Relaxed point defects in Mg3B2N4 (Ccce)

Each is one defect in a periodic cell, named by the atoms that it adds and removes. Nearby atoms may have rearranged, and its site needn't be the most stable one. Unless it was free, the lattice is the bulk crystal's, which may come from another functional.

Li in place of one Mg atom (B16LiMg23N32, charge -1), relaxed in r2SCAN:
72
Lattice="5.5244 9.2079 0 5.5244 -9.2079 0 5.5244 0 -10.1734" pbc="T T T"
Mg 8.287 -4.606 -10.163
Mg 11.049 -0.001 -10.164
Mg 5.524 -0.002 -10.136
N 6.753 0.999 -8.879
N 9.828 8.209 -8.865
N 9.435 -3.614 -8.761
B 9.662 -2.298 -8.78
N 9.891 -0.984 -8.759
N 12.207 0.98 -8.758
B 6.937 2.308 -8.849
B 12.436 2.294 -8.78
N 7.128 3.638 -8.779
N 12.663 3.611 -8.761
N 9.446 5.57 -8.78
B 9.64 6.9 -8.842
Mg 11.048 -4.616 -7.956
Mg 11.05 4.612 -7.957
Mg 8.229 -0.007 -7.938
Mg 13.866 0.006 -7.935
Mg 8.286 -4.606 -7.285
Li 5.522 -0.004 -7.321
Mg 11.047 -0.001 -7.299
Mg 8.287 4.605 -7.328
N 9.394 -8.2 -6.479
B 9.66 -6.906 -6.471
N 9.908 -5.582 -6.497
N 6.664 -3.627 -6.498
N 12.207 -3.619 -6.491
B 6.911 -2.303 -6.473
B 12.431 -2.303 -6.461
N 7.176 -1.009 -6.483
N 12.651 -0.988 -6.476
N 9.443 0.989 -6.479
B 9.665 2.303 -6.463
N 9.889 3.62 -6.492
Mg 2.779 0.009 -5.085
Mg 8.267 -0.012 -5.089
Mg 5.526 4.597 -5.091
Mg 11.045 4.61 -5.093
N 7.139 -8.221 -3.651
B 6.902 -6.909 -3.688
N 6.665 -5.596 -3.675
N 4.373 -3.617 -3.667
N 9.906 -3.613 -3.672
B 4.135 -2.303 -3.681
B 9.668 -2.299 -3.689
N 9.43 -0.988 -3.655
B 6.911 2.3 -3.683
N 6.675 3.614 -3.667
N 3.895 -0.994 -3.641
N 7.15 0.99 -3.645
Mg 8.285 -4.605 -2.892
Mg 5.522 -0.001 -2.88
Mg 11.047 -0.001 -2.861
Mg 8.286 4.602 -2.867
Mg 5.526 -4.606 -2.214
Mg 2.755 0.001 -2.185
Mg 8.291 -0.003 -2.189
Mg 5.522 4.603 -2.214
N 7.144 -3.615 -1.434
B 6.904 -2.303 -1.4
N 6.661 -0.992 -1.417
N 4.386 0.991 -1.415
N 9.906 0.997 -1.42
B 4.142 2.301 -1.398
B 9.672 2.307 -1.39
N 3.902 3.613 -1.433
N 9.436 3.622 -1.409
N 7.136 5.582 -1.408
B 6.898 6.897 -1.39
N 6.662 8.206 -1.421
Mg 8.286 -4.604 -0.006

Li in place of one Mg atom (B16LiMg23N32, charge +1), loosely relaxed in r2SCAN:
72
Lattice="5.5244 9.2079 0 5.5244 -9.2079 0 5.5244 0 -10.1734" pbc="T T T"
Mg 8.32 -4.668 -10.165
Mg 5.681 0.071 -10.108
N 6.739 1.227 -8.894
B 6.944 2.529 -8.855
B 9.611 -2.312 -8.809
N 9.84 -0.996 -8.811
N 12.284 0.878 -8.773
B 12.502 2.196 -8.793
N 12.699 3.518 -8.758
N 9.385 -3.623 -8.737
N 7.137 3.843 -8.741
N 9.49 5.646 -8.74
B 9.986 6.851 -8.637
N 10.53 8.1 -8.45
Mg 8.137 -0.003 -8.201
Mg 11.017 4.381 -8.044
Mg 11.03 -4.515 -7.881
Mg 13.896 0.028 -7.801
N 6.307 -1.218 -7.588
Mg 11.029 -0.068 -7.352
Mg 8.264 -4.63 -7.291
Li 5.562 0.612 -7.313
Mg 8.269 4.666 -7.247
B 6.438 -2.447 -7.007
N 6.576 -3.669 -6.557
N 9.299 0.898 -6.622
B 9.556 2.218 -6.58
N 9.85 3.519 -6.562
N 12.677 -0.957 -6.456
N 9.375 -8.13 -6.42
B 9.614 -6.826 -6.395
N 9.884 -5.515 -6.437
N 12.214 -3.58 -6.394
B 12.447 -2.271 -6.389
Mg 10.997 4.534 -5.104
Mg 2.772 0.027 -5.008
Mg 5.522 4.621 -5.024
Mg 8.54 0.235 -4.91
B 6.902 -6.923 -3.671
N 6.677 -5.606 -3.712
N 4.357 -3.657 -3.698
B 4.14 -2.336 -3.694
N 7.174 0.983 -3.66
B 6.905 2.298 -3.665
N 7.129 -8.234 -3.583
N 9.908 -3.602 -3.606
B 9.688 -2.293 -3.649
N 3.921 -1.019 -3.639
N 9.474 -0.97 -3.631
N 6.655 3.601 -3.622
Mg 8.297 -4.64 -2.874
Mg 5.532 -0.01 -2.888
Mg 8.287 4.582 -2.85
Mg 11.092 -0.047 -2.759
Mg 5.522 -4.644 -2.23
Mg 2.796 -0.02 -2.164
Mg 5.523 4.601 -2.151
Mg 8.279 -0.03 -2.135
N 7.129 -3.634 -1.463
B 6.886 -2.327 -1.431
N 6.658 -1.014 -1.431
N 4.415 0.994 -1.414
B 4.159 2.303 -1.355
N 9.452 3.548 -1.421
N 3.914 3.617 -1.35
N 7.159 5.56 -1.364
N 9.888 0.911 -1.288
B 9.675 2.236 -1.324
B 6.95 6.876 -1.316
N 6.733 8.194 -1.32
Mg 8.277 -4.526 -0.018
Mg 5.54 -0.033 -0.018

Li in place of one Mg atom (B16LiMg23N32, atomic moments summing to 0.7 μB), loosely relaxed in r2SCAN:
72
Lattice="5.5244 9.2079 0 5.5244 -9.2079 0 5.5244 0 -10.1734" pbc="T T T"
Mg 8.287 -4.605 -10.148
B 9.673 -2.299 -8.776
N 9.918 -0.988 -8.761
N 6.726 1.004 -8.76
N 12.181 0.987 -8.757
B 6.925 2.314 -8.796
B 12.426 2.297 -8.773
N 7.129 3.639 -8.781
N 9.446 5.566 -8.78
B 9.652 6.891 -8.795
N 9.852 8.2 -8.759
N 9.43 -3.61 -8.743
N 12.67 3.609 -8.741
Mg 11.042 -4.604 -7.967
Mg 8.295 -0.009 -7.979
Mg 13.807 0.006 -7.985
Mg 11.059 4.604 -7.973
Mg 5.523 0.001 -7.403
Mg 8.287 -4.603 -7.28
Mg 11.046 -0.001 -7.289
Mg 8.285 4.606 -7.309
N 9.44 -8.223 -6.519
B 9.675 -6.911 -6.485
N 9.905 -5.593 -6.491
N 6.665 -3.617 -6.495
N 12.201 -3.615 -6.512
B 6.892 -2.3 -6.488
B 12.432 -2.299 -6.486
N 7.127 -0.987 -6.522
N 12.66 -0.985 -6.506
N 9.44 0.993 -6.507
B 9.668 2.306 -6.489
N 9.899 3.622 -6.515
Mg 8.285 0.003 -5.102
Mg 5.54 4.605 -5.083
Mg 11.033 4.605 -5.086
Mg 8.288 9.203 -5.09
N 7.133 -8.221 -3.668
B 6.899 -6.908 -3.696
N 6.67 -5.591 -3.685
N 4.372 -3.615 -3.666
N 9.903 -3.608 -3.682
B 4.144 -2.299 -3.694
B 9.673 -2.291 -3.695
N 3.918 -0.985 -3.678
N 9.438 -0.978 -3.668
N 7.138 0.983 -3.679
B 6.912 2.297 -3.694
N 6.682 3.613 -3.664
Mg 8.29 -4.604 -2.897
Mg 5.527 0.002 -2.888
Mg 8.288 4.606 -2.867
Mg 11.052 0 -2.785
Mg 5.531 -4.604 -2.211
Mg 2.765 0.004 -2.204
Mg 8.28 -0.006 -2.196
Mg 5.515 4.604 -2.212
N 7.144 -3.615 -1.434
B 6.902 -2.303 -1.404
N 6.66 -0.992 -1.423
N 4.387 0.987 -1.42
N 9.852 1.007 -1.43
B 4.144 2.297 -1.401
B 9.652 2.316 -1.387
N 3.903 3.609 -1.431
N 9.446 3.641 -1.395
N 7.128 5.564 -1.393
B 6.922 6.89 -1.384
N 6.722 8.199 -1.427
Mg 8.287 -4.603 -0.025
Mg 5.528 0 -0.006
Li 5.526 9.205 -0.007

Li in place of one Mg atom (B16LiMg23N32, charge +3), loosely relaxed in r2SCAN:
72
Lattice="5.5244 9.2079 0 5.5244 -9.2079 0 5.5244 0 -10.1734" pbc="T T T"
Mg 11.057 -0.007 -10.114
N 9.863 5.953 -9.253
B 10.264 7.138 -8.953
N 9.415 -3.693 -8.838
B 9.658 -2.374 -8.819
B 12.407 2.309 -8.803
N 12.529 3.641 -8.846
N 9.865 -1.047 -8.744
N 12.289 0.972 -8.724
N 10.375 8.486 -8.569
N 5.959 -0.01 -8.189
Mg 10.86 4.601 -8.073
Mg 10.875 -4.865 -7.965
Mg 13.953 0.034 -8.007
Mg 8.271 -0.037 -7.882
N 6.381 2.435 -7.679
B 5.569 1.324 -7.481
Mg 8.089 -4.484 -7.422
Mg 11.142 -0.125 -7.325
N 9.786 -8.035 -6.677
N 12.139 -3.744 -6.743
B 12.552 -2.467 -6.711
N 12.874 -1.156 -6.669
N 6.465 -3.479 -6.641
B 9.738 2.254 -6.566
N 9.765 3.596 -6.591
B 6.761 -2.201 -6.501
N 9.551 0.934 -6.535
Mg 7.693 3.738 -6.456
B 9.574 -6.698 -6.403
N 7.076 -0.892 -6.38
N 9.505 -5.401 -6.298
Li 5.546 -0.015 -5.369
Mg 10.886 -4.359 -5.185
Mg 13.811 -0.076 -5.208
Mg 10.957 4.632 -5.191
Mg 8.412 0.083 -5.071
N 6.834 3.71 -4.128
N 7.22 -8.192 -3.857
B 6.925 -6.88 -3.867
N 4.183 -0.809 -3.9
B 6.959 2.384 -3.924
N 6.629 -5.579 -3.807
N 4.421 -3.475 -3.767
B 4.3 -2.157 -3.849
N 9.9 -3.51 -3.664
B 9.681 -2.198 -3.67
N 9.475 -0.882 -3.651
N 7.118 1.064 -3.747
Mg 8.281 -4.619 -3.06
Mg 11.131 0.079 -2.972
Mg 8.347 4.708 -3.028
Mg 5.628 0.101 -2.725
Mg 2.878 0.085 -2.368
Mg 5.583 4.646 -2.37
Mg 5.546 -4.53 -2.316
Mg 8.362 0.098 -2.194
N 3.983 3.653 -1.559
N 7.17 5.636 -1.592
N 7.188 -3.56 -1.524
B 9.73 2.384 -1.456
N 9.428 3.675 -1.545
B 6.994 6.954 -1.521
N 6.827 8.29 -1.513
B 6.969 -2.239 -1.43
N 6.777 -0.919 -1.364
N 4.392 1.019 -1.364
N 10.026 1.072 -1.417
B 4.19 2.339 -1.422
Mg 8.669 -4.199 -0.33
Mg 0.257 0.161 -0.197
Mg 8.223 4.605 -0.107

Li in place of one Mg atom (B16LiMg23N32, charge +2, atomic moments summing to 0.7 μB), loosely relaxed in r2SCAN:
72
Lattice="5.5244 9.2079 0 5.5244 -9.2079 0 5.5244 0 -10.1734" pbc="T T T"
Mg 5.693 0.162 -10.143
B 9.605 -2.31 -8.806
N 9.856 -0.998 -8.815
N 12.24 0.914 -8.778
N 6.739 1.215 -8.839
B 12.475 2.226 -8.809
B 6.925 2.523 -8.824
N 12.693 3.543 -8.767
N 9.478 5.621 -8.765
N 9.36 -3.614 -8.725
N 7.108 3.835 -8.731
B 9.973 6.806 -8.654
N 10.596 8.046 -8.467
Mg 8.273 0.12 -8.246
Mg 10.99 4.333 -8.068
Mg 11.015 -4.485 -7.885
Mg 13.821 0.129 -7.788
N 6.209 -1.246 -7.596
Mg 8.267 -4.648 -7.299
Mg 11.033 -0.083 -7.347
Li 5.636 0.683 -7.228
Mg 8.231 4.637 -7.22
B 6.398 -2.489 -7.005
N 6.565 -3.687 -6.56
N 9.33 0.907 -6.608
B 9.572 2.227 -6.574
N 9.841 3.532 -6.565
N 12.699 -0.953 -6.473
N 9.409 -8.134 -6.434
B 9.628 -6.822 -6.406
N 9.883 -5.511 -6.441
N 12.197 -3.568 -6.394
B 12.452 -2.263 -6.397
Mg 10.975 4.491 -5.083
Mg 2.797 0.016 -5.015
Mg 5.514 4.629 -5.014
Mg 8.586 0.252 -4.884
B 6.905 -6.948 -3.677
N 6.67 -5.632 -3.719
N 4.341 -3.664 -3.721
B 4.138 -2.342 -3.708
N 7.182 0.986 -3.673
B 6.906 2.302 -3.674
N 7.14 -8.259 -3.591
N 9.898 -3.608 -3.605
B 9.694 -2.296 -3.642
N 3.932 -1.024 -3.646
N 9.496 -0.972 -3.619
N 6.649 3.604 -3.628
Mg 8.281 -4.639 -2.885
Mg 5.54 -0.008 -2.885
Mg 8.265 4.598 -2.849
Mg 11.096 -0.046 -2.747
Mg 5.515 -4.636 -2.245
Mg 2.817 -0.027 -2.164
Mg 5.521 4.602 -2.152
Mg 8.292 -0.027 -2.138
N 7.115 -3.634 -1.464
B 6.887 -2.323 -1.428
N 6.675 -1.007 -1.424
N 4.414 1.003 -1.406
N 9.439 3.576 -1.422
N 7.141 5.583 -1.362
N 9.886 0.942 -1.288
B 4.156 2.312 -1.346
B 9.663 2.266 -1.328
N 3.905 3.627 -1.338
B 6.942 6.899 -1.297
N 6.739 8.222 -1.279
Mg 2.786 -4.64 -0.004
Mg 8.223 -4.557 -0.033
Mg 5.543 -0.035 -0.031
